Relaxed structures from a DFT study of interstitial B at the Σ5 (310)[001] symmetric tilt grain boundary in bcc Mo; one B atom per 0.31 nm² of boundary, pulled along its normal at 0 K with the lateral lattice held, 52-site bicrystal 5.2 Å across at its narrowest with boundaries 13 Å apart

They can include metastable forms, forms that only their symmetry keeps from distorting, and reference structures, such as a clean host or a free molecule. Many lattices were held, and may come from another functional. Learned potentials proposed many of the starting structures, and made any amorphous part.

A periodic cell (2 B and 52 Mo atoms), relaxed in r2SCAN with the lattice held, which leaves a compressive stress of 4.0 GPa along z:
54
Lattice="6.3104 0 0 -1.5776 4.9888 0 0 0 26.4283" pbc="T T T"
B 3.16 2.729 0.004
Mo 1.566 4.381 0.004
Mo 4.74 4.44 0.006
Mo 1.575 1.527 1.266
Mo 4.712 1.503 1.265
Mo -0.01 3.506 2.129
Mo 3.152 3.523 2.182
Mo 3.142 0.493 3.144
Mo -0.005 0.481 3.163
Mo 1.566 2.506 4.158
Mo 4.729 2.492 4.151
Mo -0.011 4.488 5.115
Mo 3.15 4.487 5.126
Mo -0.007 1.498 6.117
Mo 3.147 1.495 6.106
Mo 1.57 3.497 7.116
Mo 4.723 3.494 7.106
Mo 1.568 0.505 8.096
Mo 4.728 0.505 8.108
Mo -0.011 2.501 9.072
Mo 3.151 2.487 9.065
Mo 1.575 4.499 10.079
Mo 4.723 4.511 10.059
Mo 1.566 1.469 11.041
Mo 4.729 1.487 11.094
Mo 0.007 3.489 11.958
Mo 3.145 3.465 11.956
Mo -0.016 0.55 13.218
Mo 3.158 0.613 13.219
B 1.563 2.264 13.219
Mo 0.009 3.489 14.48
Mo 3.147 3.465 14.481
Mo 4.732 1.487 15.344
Mo 1.57 1.469 15.396
Mo 1.58 4.499 16.359
Mo 4.727 4.511 16.378
Mo -0.006 2.501 17.366
Mo 3.157 2.487 17.373
Mo 1.573 0.506 18.341
Mo 4.734 0.505 18.329
Mo 1.576 3.498 19.321
Mo 4.73 3.494 19.331
Mo 0 1.498 20.321
Mo 3.153 1.495 20.331
Mo -0.004 4.488 21.322
Mo 3.156 4.487 21.31
Mo 1.573 2.506 22.279
Mo 4.735 2.492 22.286
Mo 0.002 0.482 23.274
Mo 3.149 0.494 23.293
Mo -0.004 3.506 24.307
Mo 3.158 3.524 24.255
Mo 1.58 1.527 25.169
Mo 4.718 1.504 25.173

A periodic cell (2 B and 52 Mo atoms), relaxed in r2SCAN with the lattice held, which leaves a tensile stress of 8.6 GPa along z:
54
Lattice="6.3104 0 0 -1.5776 4.9888 0 0 0 27.2212" pbc="T T T"
B 3.164 2.744 0.005
Mo 1.567 4.399 0.005
Mo 4.741 4.484 0.004
Mo 4.718 1.528 1.305
Mo 1.578 1.552 1.308
Mo -0.003 3.526 2.213
Mo 3.159 3.534 2.242
Mo 3.149 0.517 3.24
Mo -0.002 0.504 3.266
Mo 1.572 2.519 4.288
Mo 4.732 2.506 4.28
Mo -0.007 4.498 5.271
Mo 3.154 4.494 5.28
Mo -0.002 1.501 6.301
Mo 3.152 1.497 6.29
Mo 1.573 3.493 7.33
Mo 4.727 3.489 7.318
Mo 1.572 0.496 8.34
Mo 4.732 0.492 8.349
Mo -0.008 2.485 9.339
Mo 3.153 2.471 9.332
Mo 1.576 4.474 10.379
Mo 4.727 4.486 10.354
Mo 1.566 1.456 11.377
Mo 4.728 1.465 11.407
Mo 3.147 3.437 12.313
Mo 0.007 3.462 12.314
Mo -0.019 0.505 13.614
Mo 3.156 0.591 13.615
B 1.558 2.246 13.615
Mo 3.144 3.437 14.919
Mo 0.003 3.461 14.916
Mo 4.725 1.464 15.824
Mo 1.563 1.455 15.853
Mo 1.573 4.474 16.851
Mo 4.724 4.486 16.876
Mo -0.01 2.484 17.891
Mo 3.151 2.471 17.899
Mo 1.569 0.496 18.891
Mo 4.729 0.492 18.882
Mo 1.571 3.493 19.9
Mo 4.725 3.489 19.912
Mo -0.004 1.501 20.929
Mo 3.149 1.497 20.941
Mo -0.009 4.498 21.959
Mo 3.151 4.494 21.95
Mo 1.57 2.519 22.942
Mo 4.731 2.506 22.95
Mo -0.004 0.504 23.965
Mo 3.147 0.516 23.99
Mo -0.005 3.526 25.018
Mo 3.157 3.535 24.988
Mo 4.717 1.528 25.925
Mo 1.576 1.553 25.923

A periodic cell (2 B and 52 Mo atoms), relaxed in r2SCAN with the lattice held, which leaves a tensile stress of 18.8 GPa along z:
54
Lattice="6.3104 0 0 -1.5776 4.9888 0 0 0 28.014" pbc="T T T"
B 3.166 2.76 0.003
Mo 1.567 4.426 0.001
Mo 4.735 4.544 0.008
Mo 1.573 1.584 1.348
Mo 4.717 1.561 1.348
Mo -0.004 3.55 2.295
Mo 3.157 3.553 2.301
Mo 3.147 0.544 3.337
Mo -0.006 0.53 3.371
Mo 1.57 2.537 4.419
Mo 4.729 2.524 4.41
Mo -0.01 4.512 5.427
Mo 3.149 4.508 5.434
Mo -0.005 1.509 6.486
Mo 3.149 1.505 6.472
Mo 1.569 3.495 7.542
Mo 4.724 3.49 7.527
Mo 1.569 0.491 8.58
Mo 4.729 0.487 8.586
Mo -0.01 2.476 9.603
Mo 3.149 2.463 9.594
Mo 4.725 4.47 10.644
Mo 1.572 4.455 10.677
Mo 1.562 1.446 11.713
Mo 4.723 1.45 11.718
Mo 0.002 3.437 12.667
Mo 3.146 3.418 12.662
Mo -0.009 0.457 14.015
Mo 3.158 0.573 14.005
B 1.561 2.239 14.01
Mo 0.011 3.439 15.356
Mo 3.155 3.415 15.356
Mo 1.571 1.446 16.307
Mo 4.732 1.45 16.302
Mo 1.58 4.455 17.344
Mo 4.733 4.47 17.377
Mo -0.001 2.475 18.417
Mo 3.158 2.462 18.425
Mo 1.578 0.491 19.441
Mo 4.738 0.487 19.434
Mo 1.578 3.494 20.479
Mo 4.732 3.49 20.493
Mo 0.003 1.509 21.534
Mo 3.158 1.505 21.549
Mo -0.003 4.512 22.593
Mo 3.157 4.508 22.587
Mo 1.577 2.537 23.602
Mo 4.736 2.524 23.61
Mo 0.002 0.53 24.65
Mo 3.155 0.544 24.684
Mo 0.003 3.549 25.724
Mo 3.164 3.554 25.72
Mo 1.58 1.582 26.67
Mo 4.724 1.563 26.674

A periodic cell (2 B and 52 Mo atoms), relaxed in r2SCAN with the lattice held, which leaves a tensile stress of 26.5 GPa along z:
54
Lattice="6.3104 0 0 -1.5776 4.9888 0 0 0 28.8069" pbc="T T T"
B 3.166 2.772 0.003
Mo 4.725 4.614 0.033
Mo 1.566 1.62 1.397
Mo 4.716 1.593 1.393
Mo -0.005 3.572 2.38
Mo 3.155 3.574 2.359
Mo 3.147 0.57 3.439
Mo -0.008 0.554 3.481
Mo 4.727 2.539 4.544
Mo 1.57 2.552 4.556
Mo -0.011 4.522 5.588
Mo 3.148 4.52 5.593
Mo -0.005 1.514 6.674
Mo 3.15 1.51 6.656
Mo 4.725 3.491 7.735
Mo 1.57 3.495 7.753
Mo 1.572 0.485 8.817
Mo 4.732 0.483 8.821
Mo -0.006 2.465 9.865
Mo 3.15 2.453 9.854
Mo 4.729 4.451 10.928
Mo 1.574 4.435 10.97
Mo 1.566 1.431 12.049
Mo 4.725 1.433 12.027
Mo 0.008 3.409 13.018
Mo 3.156 3.389 13.01
Mo 0.008 0.385 14.397
Mo 3.163 0.548 14.401
B 1.565 2.229 14.406
Mo 0.013 3.404 15.798
Mo 3.162 3.386 15.802
Mo 1.573 1.428 16.762
Mo 4.732 1.431 16.786
Mo 1.582 4.431 17.842
Mo 4.737 4.449 17.883
Mo 0.003 2.462 18.948
Mo 3.159 2.451 18.957
Mo 1.583 0.481 19.995
Mo 4.742 0.479 19.992
Mo 1.581 3.491 21.06
Mo 4.736 3.488 21.075
Mo 0.007 1.51 22.14
Mo 3.162 1.506 22.154
Mo 0.002 4.518 23.223
Mo 3.161 4.516 23.22
Mo 1.585 2.546 24.257
Mo 4.741 2.536 24.267
Mo 0.006 0.548 25.332
Mo 3.161 0.567 25.372
Mo 0.011 3.566 26.427
Mo 3.17 3.57 26.452
Mo 1.581 1.607 27.411
Mo 4.727 1.597 27.42
Mo 1.57 4.456 28.781

A periodic cell (2 B and 52 Mo atoms), relaxed in r2SCAN with the lattice held, which leaves a tensile stress of 29.5 GPa along z:
54
Lattice="6.3104 0 0 -1.5776 4.9888 0 0 0 29.5997" pbc="T T T"
B 3.152 2.724 0.027
Mo 4.666 4.605 0.415
Mo 1.602 1.595 1.502
Mo 4.765 1.56 1.459
Mo 3.152 3.573 2.471
Mo 0.011 3.56 2.559
Mo 3.175 0.563 3.592
Mo 0.018 0.55 3.657
Mo 1.575 2.549 4.723
Mo 4.739 2.529 4.691
Mo 0.006 4.514 5.773
Mo 3.165 4.523 5.778
Mo 3.158 1.501 6.836
Mo 0.004 1.512 6.885
Mo 4.738 3.484 7.917
Mo 1.585 3.496 7.965
Mo 1.577 0.473 9.024
Mo 4.736 0.483 9.029
Mo 3.167 2.447 10.079
Mo 0.003 2.467 10.11
Mo 4.724 4.446 11.144
Mo 1.567 4.433 11.209
Mo 4.731 1.436 12.243
Mo 1.59 1.423 12.331
Mo -0.023 3.436 13.341
Mo 3.141 3.402 13.301
Mo 0.074 0.389 14.387
B 1.587 2.273 14.775
Mo 3.089 0.316 15.133
Mo 0.032 3.385 16.312
Mo 3.153 3.424 16.257
Mo 1.576 1.421 17.224
Mo 4.737 1.408 17.393
Mo 1.594 4.408 18.389
Mo 4.744 4.445 18.447
Mo 0.004 2.446 19.513
Mo 3.156 2.449 19.5
Mo 1.584 0.475 20.548
Mo 4.742 0.47 20.601
Mo 1.58 3.484 21.668
Mo 4.736 3.494 21.653
Mo 0.004 1.508 22.748
Mo 3.16 1.519 22.732
Mo -0.002 4.532 23.8
Mo 3.156 4.527 23.852
Mo 1.584 2.554 24.9
Mo 4.737 2.556 24.888
Mo -0.004 0.557 25.953
Mo 3.146 0.595 26.012
Mo 0.003 3.595 27.008
Mo 3.164 3.581 27.177
Mo 1.588 1.579 28.142
Mo 4.708 1.618 28.087
Mo 1.652 4.69 29.27

A periodic cell (2 B and 52 Mo atoms), relaxed in r2SCAN with the lattice held, which leaves a tensile stress of 31.6 GPa along z:
54
Lattice="6.3104 0 0 -1.5776 4.9888 0 0 0 30.3926" pbc="T T T"
B 3.147 2.558 0.059
Mo 4.58 4.591 0.598
Mo 1.589 1.576 1.643
Mo 4.752 1.558 1.566
Mo 3.133 3.577 2.623
Mo 0.003 3.537 2.739
Mo 0.013 0.542 3.826
Mo 3.167 0.558 3.752
Mo 1.571 2.542 4.897
Mo 4.735 2.524 4.851
Mo 0.002 4.51 5.96
Mo 3.16 4.524 5.961
Mo 3.153 1.5 7.022
Mo 0.001 1.513 7.075
Mo 4.734 3.487 8.113
Mo 1.582 3.5 8.166
Mo 1.576 0.476 9.228
Mo 4.733 0.49 9.228
Mo 0 2.476 10.338
Mo 3.165 2.458 10.292
Mo 1.568 4.442 11.437
Mo 4.722 4.459 11.363
Mo 4.733 1.463 12.449
Mo 1.603 1.423 12.566
Mo 3.147 3.425 13.546
Mo -0.016 3.442 13.624
Mo 0.158 0.409 14.591
B 1.59 2.445 15.131
Mo 2.982 0.158 15.603
Mo -0.003 3.35 16.819
Mo 3.099 3.363 16.791
Mo 1.556 1.39 17.71
Mo 4.717 1.378 18.003
Mo 1.584 4.38 18.923
Mo 4.731 4.423 19.025
Mo -0.005 2.428 20.081
Mo 3.151 2.431 20.056
Mo 1.576 0.461 21.117
Mo 4.734 0.457 21.197
Mo 4.731 3.492 22.246
Mo 1.576 3.478 22.256
Mo 0.008 1.507 23.339
Mo 3.163 1.521 23.33
Mo 0.004 4.542 24.388
Mo 3.162 4.538 24.469
Mo 1.587 2.568 25.529
Mo 4.743 2.571 25.505
Mo 0.007 0.576 26.56
Mo 3.154 0.619 26.662
Mo 0.021 3.62 27.582
Mo 3.182 3.609 27.876
Mo 1.638 1.635 28.794
Mo 4.741 1.649 28.767
Mo 1.755 4.84 29.982

A periodic cell (2 B and 52 Mo atoms), relaxed in PBEsol with the lattice held, which leaves a compressive stress of 4.4 GPa along z:
54
Lattice="6.2637 0 0 -1.5659 4.9519 0 0 0 26.233" pbc="T T T"
B 3.138 2.697 -0.001
Mo 1.548 4.34 0
Mo 4.711 4.387 0
Mo 1.564 1.508 1.254
Mo 4.685 1.482 1.252
Mo -0.007 3.481 2.116
Mo 3.132 3.497 2.16
Mo 0 0.475 3.137
Mo 3.123 0.487 3.12
Mo 1.558 2.483 4.122
Mo 4.699 2.469 4.115
Mo 3.132 4.449 5.083
Mo -0.006 4.452 5.073
Mo -0.002 1.483 6.066
Mo 3.128 1.48 6.057
Mo 4.694 3.465 7.049
Mo 1.564 3.468 7.058
Mo 1.56 0.499 8.032
Mo 4.698 0.497 8.041
Mo -0.007 2.479 8.999
Mo 3.134 2.466 8.993
Mo 1.569 4.462 9.995
Mo 4.692 4.473 9.978
Mo 1.56 1.452 10.955
Mo 4.7 1.468 10.998
Mo 3.13 3.44 11.859
Mo 0.007 3.466 11.862
Mo -0.016 0.563 13.116
Mo 3.147 0.61 13.116
B 1.556 2.253 13.116
Mo 3.13 3.442 14.371
Mo 0.008 3.467 14.369
Mo 4.701 1.47 15.233
Mo 1.562 1.453 15.276
Mo 1.571 4.464 16.236
Mo 4.694 4.475 16.253
Mo -0.005 2.481 17.232
Mo 3.136 2.468 17.239
Mo 1.562 0.501 18.199
Mo 4.7 0.499 18.19
Mo 1.566 3.47 19.173
Mo 4.696 3.467 19.182
Mo 0 1.485 20.165
Mo 3.13 1.482 20.174
Mo 3.134 4.451 21.149
Mo -0.004 4.454 21.158
Mo 1.56 2.485 22.109
Mo 4.701 2.471 22.116
Mo 0.002 0.477 23.094
Mo 3.125 0.488 23.112
Mo -0.005 3.483 24.114
Mo 3.134 3.499 24.072
Mo 1.564 1.51 24.976
Mo 4.687 1.484 24.979

A periodic cell (2 B and 52 Mo atoms), relaxed in PBEsol with the lattice held, which leaves a tensile stress of 8.4 GPa along z:
54
Lattice="6.2637 0 0 -1.5659 4.9519 0 0 0 27.02" pbc="T T T"
B 3.134 2.714 0.001
Mo 1.541 4.363 -0.002
Mo 4.705 4.429 0.004
Mo 1.553 1.536 1.294
Mo 4.677 1.508 1.294
Mo -0.015 3.504 2.2
Mo 3.125 3.511 2.221
Mo -0.011 0.501 3.241
Mo 3.115 0.512 3.217
Mo 4.688 2.487 4.245
Mo 1.549 2.5 4.252
Mo -0.016 4.465 5.23
Mo 3.121 4.461 5.236
Mo 3.118 1.487 6.241
Mo -0.012 1.49 6.252
Mo 1.553 3.469 7.27
Mo 4.683 3.465 7.26
Mo 1.55 0.494 8.276
Mo 4.687 0.49 8.281
Mo -0.017 2.469 9.267
Mo 3.122 2.455 9.259
Mo 1.556 4.443 10.295
Mo 4.683 4.455 10.271
Mo 1.547 1.444 11.291
Mo 4.686 1.453 11.311
Mo -0.007 3.445 12.22
Mo 3.118 3.422 12.214
Mo -0.023 0.526 13.514
Mo 3.141 0.593 13.508
B 1.548 2.242 13.511
Mo 0.006 3.448 14.804
Mo 3.13 3.42 14.804
Mo 1.558 1.445 15.731
Mo 4.697 1.452 15.709
Mo 1.568 4.443 16.727
Mo 4.694 4.455 16.75
Mo -0.005 2.469 17.755
Mo 3.134 2.455 17.762
Mo 1.562 0.494 18.746
Mo 4.699 0.49 18.74
Mo 1.564 3.469 19.751
Mo 4.694 3.465 19.762
Mo -0.001 1.49 20.77
Mo 3.13 1.486 20.78
Mo -0.005 4.466 21.792
Mo 3.132 4.461 21.786
Mo 1.56 2.5 22.769
Mo 4.699 2.487 22.777
Mo -0.001 0.501 23.782
Mo 3.125 0.512 23.805
Mo -0.004 3.503 24.822
Mo 3.135 3.511 24.801
Mo 1.564 1.534 25.724
Mo 4.688 1.51 25.731

A periodic cell (2 B and 52 Mo atoms), relaxed in PBEsol with the lattice held, which leaves a tensile stress of 18.8 GPa along z:
54
Lattice="6.2637 0 0 -1.5659 4.9519 0 0 0 27.807" pbc="T T T"
B 3.136 2.722 0
Mo 1.544 4.384 -0.001
Mo 4.701 4.47 -0.001
Mo 4.684 1.532 1.333
Mo 1.558 1.555 1.337
Mo -0.007 3.518 2.281
Mo 3.131 3.521 2.279
Mo -0.007 0.519 3.345
Mo 3.122 0.532 3.314
Mo 1.555 2.51 4.382
Mo 4.692 2.498 4.374
Mo -0.011 4.473 5.385
Mo 3.125 4.468 5.389
Mo -0.008 1.49 6.435
Mo 3.124 1.487 6.423
Mo 1.556 3.463 7.48
Mo 4.688 3.46 7.468
Mo 1.555 0.482 8.514
Mo 4.692 0.478 8.517
Mo 3.125 2.44 9.521
Mo -0.012 2.453 9.53
Mo 1.559 4.419 10.589
Mo 4.688 4.432 10.558
Mo 1.55 1.43 11.624
Mo 4.688 1.432 11.623
Mo -0.004 3.418 12.571
Mo 3.122 3.395 12.566
Mo -0.018 0.479 13.903
Mo 3.139 0.567 13.902
B 1.547 2.228 13.903
Mo 0.001 3.417 15.237
Mo 3.127 3.394 15.24
Mo 1.554 1.429 16.182
Mo 4.692 1.432 16.184
Mo 1.562 4.418 17.217
Mo 4.691 4.431 17.248
Mo 3.129 2.439 18.285
Mo -0.008 2.452 18.277
Mo 1.559 0.482 19.293
Mo 4.695 0.477 19.289
Mo 1.56 3.463 20.327
Mo 4.691 3.46 20.339
Mo -0.005 1.49 21.372
Mo 3.127 1.486 21.383
Mo -0.009 4.472 22.421
Mo 3.128 4.467 22.418
Mo 1.557 2.51 23.425
Mo 4.694 2.497 23.433
Mo -0.005 0.518 24.462
Mo 3.124 0.531 24.493
Mo -0.006 3.518 25.526
Mo 3.132 3.521 25.528
Mo 4.685 1.532 26.474
Mo 1.559 1.555 26.47

A periodic cell (2 B and 52 Mo atoms), relaxed in PBEsol with the lattice held, which leaves a tensile stress of 26.7 GPa along z:
54
Lattice="6.2637 0 0 -1.5659 4.9519 0 0 0 28.594" pbc="T T T"
Mo 1.556 1.576 1.377
Mo 4.685 1.559 1.372
Mo 3.13 3.534 2.331
Mo -0.006 3.533 2.361
Mo 3.122 0.551 3.411
Mo -0.008 0.535 3.45
Mo 1.556 2.518 4.51
Mo 4.69 2.508 4.501
Mo -0.013 4.477 5.542
Mo 3.122 4.474 5.542
Mo -0.01 1.489 6.615
Mo 3.122 1.487 6.604
Mo 1.554 3.457 7.684
Mo 4.686 3.455 7.672
Mo 1.554 0.47 8.747
Mo 4.689 0.467 8.745
Mo -0.014 2.436 9.786
Mo 3.121 2.425 9.777
Mo 4.686 4.409 10.837
Mo 1.555 4.393 10.877
Mo 4.683 1.411 11.926
Mo 1.546 1.41 11.956
Mo -0.006 3.383 12.919
Mo 3.122 3.369 12.909
Mo -0.006 0.424 14.318
Mo 3.136 0.533 14.273
B 1.55 2.212 14.293
Mo 0.006 3.388 15.67
Mo 3.134 3.361 15.671
Mo 1.56 1.409 16.629
Mo 4.696 1.408 16.655
Mo 1.566 4.392 17.709
Mo 4.697 4.407 17.747
Mo -0.002 2.435 18.798
Mo 3.133 2.423 18.808
Mo 1.564 0.468 19.839
Mo 4.7 0.465 19.839
Mo 1.564 3.456 20.9
Mo 4.695 3.453 20.913
Mo -0.002 1.488 21.968
Mo 3.13 1.485 21.982
Mo -0.006 4.476 23.043
Mo 3.129 4.473 23.043
Mo 1.56 2.518 24.074
Mo 4.695 2.506 24.084
Mo -0.004 0.534 25.135
Mo 3.127 0.549 25.174
Mo -0.003 3.532 26.224
Mo 3.133 3.532 26.253
Mo 1.558 1.576 27.209
Mo 4.686 1.555 27.215
B 3.135 2.73 28.589
Mo 1.549 4.409 28.59
Mo 4.691 4.52 28.578

A periodic cell (2 B and 52 Mo atoms), relaxed in PBEsol with the lattice held, which leaves a tensile stress of 31.1 GPa along z:
54
Lattice="6.2637 0 0 -1.5659 4.9519 0 0 0 29.381" pbc="T T T"
B 3.131 2.734 -0.001
Mo 4.657 4.554 0.313
Mo 4.68 1.547 1.429
Mo 1.551 1.592 1.426
Mo 3.092 3.542 2.408
Mo -0.027 3.548 2.486
Mo 3.11 0.564 3.548
Mo -0.021 0.547 3.583
Mo 4.665 2.511 4.638
Mo 1.531 2.525 4.655
Mo -0.031 4.475 5.713
Mo 3.104 4.483 5.71
Mo -0.031 1.484 6.802
Mo 3.099 1.487 6.792
Mo 4.668 3.449 7.868
Mo 1.535 3.452 7.882
Mo 4.671 0.453 8.944
Mo 1.537 0.457 8.972
Mo -0.032 2.417 10.024
Mo 3.098 2.414 10.023
Mo 1.54 4.369 11.146
Mo 4.671 4.393 11.071
Mo 4.67 1.396 12.162
Mo 1.526 1.398 12.278
Mo -0.005 3.35 13.229
Mo 3.113 3.393 13.243
Mo 3.097 0.397 14.405
B 1.562 2.21 14.691
Mo 0.037 0.39 15.013
Mo 0.009 3.396 16.122
Mo 3.138 3.352 16.121
Mo 1.599 1.401 17.102
Mo 4.717 1.395 17.181
Mo 1.58 4.379 18.243
Mo 4.711 4.395 18.278
Mo 0.027 2.431 19.332
Mo 3.161 2.417 19.35
Mo 1.588 0.459 20.406
Mo 4.723 0.467 20.407
Mo 1.594 3.455 21.486
Mo 4.724 3.458 21.497
Mo 0.026 1.493 22.562
Mo 3.158 1.489 22.577
Mo 0.023 4.488 23.64
Mo 3.158 4.484 23.666
Mo 1.596 2.528 24.716
Mo 4.727 2.524 24.718
Mo 0.024 0.548 25.765
Mo 3.156 0.572 25.839
Mo 0.025 3.545 26.858
Mo 3.169 3.543 26.968
Mo 1.582 1.548 27.934
Mo 4.7 1.592 27.923
Mo 1.592 4.537 29.1

A periodic cell (2 B and 52 Mo atoms), relaxed in PBEsol with the lattice held, which leaves a tensile stress of 33.5 GPa along z:
54
Lattice="6.2637 0 0 -1.5659 4.9519 0 0 0 30.168" pbc="T T T"
B 3.108 2.616 0.029
Mo 4.577 4.512 0.486
Mo 4.715 1.512 1.501
Mo 1.584 1.521 1.552
Mo 3.104 3.492 2.528
Mo -0.003 3.475 2.666
Mo 0.004 0.481 3.74
Mo 3.136 0.502 3.694
Mo 4.69 2.447 4.783
Mo 1.554 2.456 4.82
Mo -0.005 4.406 5.901
Mo 3.129 4.421 5.881
Mo -0.006 1.414 6.991
Mo 3.123 1.417 6.977
Mo 1.557 3.379 8.079
Mo 4.688 3.379 8.059
Mo 4.69 0.381 9.131
Mo 1.557 0.382 9.185
Mo -0.011 2.342 10.244
Mo 3.119 2.341 10.251
Mo 4.69 4.321 11.279
Mo 1.56 4.29 11.391
Mo 4.684 1.309 12.35
Mo 1.542 1.324 12.58
Mo -0.002 3.274 13.494
Mo 3.108 3.305 13.517
Mo 3.01 0.163 14.681
B 1.586 2.32 15.114
Mo 0.118 0.423 15.571
Mo -0.021 3.423 16.586
Mo 3.11 3.415 16.638
Mo 1.59 1.444 17.613
Mo 4.697 1.461 17.752
Mo 1.558 4.434 18.779
Mo 4.69 4.455 18.825
Mo 0.004 2.489 19.867
Mo 3.14 2.48 19.905
Mo 1.565 0.515 20.966
Mo 4.699 0.531 20.986
Mo 1.571 3.519 22.062
Mo 4.701 3.522 22.075
Mo 0.006 1.557 23.144
Mo 3.138 1.558 23.164
Mo 0.003 4.555 24.216
Mo 3.136 4.554 24.27
Mo 1.575 2.595 25.336
Mo 4.705 2.595 25.329
Mo 0.004 0.615 26.363
Mo 3.133 0.647 26.476
Mo 0.01 3.627 27.436
Mo 3.152 3.611 27.665
Mo 1.586 1.631 28.602
Mo 4.696 1.662 28.578
Mo 1.684 4.772 29.766

A periodic cell (2 B and 52 Mo atoms), relaxed in PBEsol with the lattice held, which leaves a tensile stress of 33.6 GPa along z:
54
Lattice="6.2637 0 0 -1.5659 4.9519 0 0 0 30.3648" pbc="T T T"
B 3.099 2.557 0.048
Mo 4.538 4.492 0.535
Mo 4.698 1.498 1.533
Mo 1.565 1.501 1.592
Mo 3.081 3.477 2.567
Mo -0.025 3.451 2.714
Mo 3.113 0.483 3.734
Mo -0.018 0.46 3.781
Mo 4.669 2.426 4.821
Mo 1.532 2.435 4.862
Mo -0.027 4.384 5.945
Mo 3.107 4.399 5.923
Mo -0.028 1.392 7.036
Mo 3.101 1.395 7.021
Mo 1.534 3.356 8.125
Mo 4.666 3.357 8.104
Mo 1.535 0.359 9.232
Mo 4.668 0.357 9.173
Mo -0.034 2.318 10.291
Mo 3.097 2.318 10.3
Mo 4.668 4.298 11.326
Mo 1.537 4.266 11.443
Mo 4.661 1.284 12.385
Mo 1.519 1.299 12.633
Mo -0.021 3.249 13.557
Mo 3.078 3.269 13.558
Mo 2.976 0.113 14.742
B 1.587 2.386 15.232
Mo 0.151 0.447 15.723
Mo -0.011 3.44 16.719
Mo 3.121 3.438 16.779
Mo 1.606 1.46 17.754
Mo 4.712 1.487 17.902
Mo 1.573 4.455 18.92
Mo 4.704 4.478 18.967
Mo 0.016 2.511 20.007
Mo 3.153 2.503 20.049
Mo 1.578 0.538 21.109
Mo 4.712 0.553 21.133
Mo 1.584 3.543 22.207
Mo 4.713 3.545 22.222
Mo 0.019 1.579 23.291
Mo 3.151 1.581 23.312
Mo 0.017 4.579 24.36
Mo 3.149 4.578 24.418
Mo 1.587 2.618 25.487
Mo 4.718 2.619 25.477
Mo 0.016 0.638 26.513
Mo 3.147 0.67 26.629
Mo 0.023 3.653 27.574
Mo 3.165 3.636 27.82
Mo 1.604 1.666 28.746
Mo 4.704 1.687 28.743
Mo 1.706 4.821 29.928

A periodic cell (2 B and 52 Mo atoms), relaxed in RPBE with the lattice held, which leaves a compressive stress of 3.9 GPa along z:
54
Lattice="6.3545 0 0 -1.5886 5.0237 0 0 0 26.6131" pbc="T T T"
B 3.184 2.735 0.002
Mo 1.573 4.39 0.003
Mo 4.777 4.449 0.003
Mo 1.588 1.527 1.274
Mo 4.747 1.503 1.273
Mo -0.007 3.525 2.15
Mo 3.177 3.54 2.192
Mo -0.001 0.479 3.185
Mo 3.168 0.49 3.167
Mo 1.58 2.516 4.186
Mo 4.766 2.503 4.179
Mo -0.007 4.513 5.151
Mo 3.176 4.51 5.16
Mo 3.173 1.499 6.147
Mo -0.003 1.502 6.157
Mo 1.585 3.515 7.165
Mo 4.761 3.511 7.154
Mo 1.582 0.503 8.152
Mo 4.765 0.5 8.161
Mo -0.008 2.51 9.133
Mo 3.178 2.497 9.125
Mo 1.59 4.523 10.145
Mo 4.76 4.534 10.127
Mo 1.581 1.472 11.119
Mo 4.766 1.488 11.161
Mo 0.011 3.51 12.039
Mo 3.171 3.486 12.036
Mo -0.016 0.565 13.309
Mo 3.188 0.624 13.309
B 1.577 2.279 13.309
Mo 0.012 3.511 14.578
Mo 3.171 3.487 14.581
Mo 1.583 1.473 15.499
Mo 4.767 1.489 15.457
Mo 1.592 4.524 16.473
Mo 4.761 4.535 16.491
Mo -0.006 2.512 17.485
Mo 3.18 2.498 17.492
Mo 1.585 0.504 18.466
Mo 4.767 0.501 18.457
Mo 1.588 3.516 19.453
Mo 4.763 3.513 19.464
Mo 0 1.503 20.46
Mo 3.176 1.5 20.47
Mo -0.004 4.514 21.467
Mo 3.179 4.512 21.458
Mo 1.583 2.518 22.432
Mo 4.769 2.504 22.439
Mo 0.002 0.48 23.433
Mo 3.172 0.491 23.451
Mo 3.18 3.541 24.426
Mo -0.004 3.526 24.467
Mo 1.591 1.528 25.342
Mo 4.751 1.504 25.346

A periodic cell (2 B and 52 Mo atoms), relaxed in RPBE with the lattice held, which leaves a tensile stress of 7.6 GPa along z:
54
Lattice="6.3545 0 0 -1.5886 5.0237 0 0 0 27.4115" pbc="T T T"
B 3.186 2.749 0.004
Mo 1.572 4.409 0.003
Mo 4.776 4.489 0.001
Mo 4.751 1.529 1.313
Mo 1.59 1.553 1.316
Mo -0.004 3.546 2.235
Mo 3.18 3.553 2.253
Mo -0.002 0.503 3.289
Mo 3.171 0.515 3.264
Mo 1.582 2.532 4.318
Mo 4.766 2.519 4.31
Mo -0.007 4.526 5.31
Mo 3.175 4.521 5.315
Mo -0.003 1.508 6.345
Mo 3.174 1.504 6.334
Mo 1.584 3.514 7.38
Mo 4.76 3.511 7.368
Mo 1.582 0.497 8.399
Mo 4.764 0.492 8.404
Mo -0.008 2.499 9.403
Mo 3.176 2.486 9.395
Mo 1.586 4.502 10.449
Mo 4.759 4.515 10.424
Mo 1.577 1.464 11.46
Mo 4.761 1.472 11.479
Mo 0.007 3.488 12.4
Mo 3.167 3.465 12.397
Mo -0.019 0.528 13.71
Mo 3.185 0.607 13.708
B 1.572 2.267 13.709
Mo 0.008 3.488 15.019
Mo 3.17 3.463 15.021
Mo 4.763 1.47 15.94
Mo 1.578 1.464 15.959
Mo 1.588 4.501 16.971
Mo 4.76 4.513 16.995
Mo -0.007 2.498 18.016
Mo 3.176 2.484 18.023
Mo 1.583 0.496 19.02
Mo 4.766 0.491 19.015
Mo 1.585 3.512 20.039
Mo 4.761 3.509 20.051
Mo -0.002 1.506 21.074
Mo 3.174 1.503 21.086
Mo -0.007 4.524 22.109
Mo 3.176 4.52 22.104
Mo 1.582 2.531 23.101
Mo 4.766 2.517 23.109
Mo -0.002 0.502 24.13
Mo 3.171 0.514 24.154
Mo -0.004 3.545 25.185
Mo 3.18 3.552 25.165
Mo 4.75 1.527 26.106
Mo 1.589 1.552 26.103
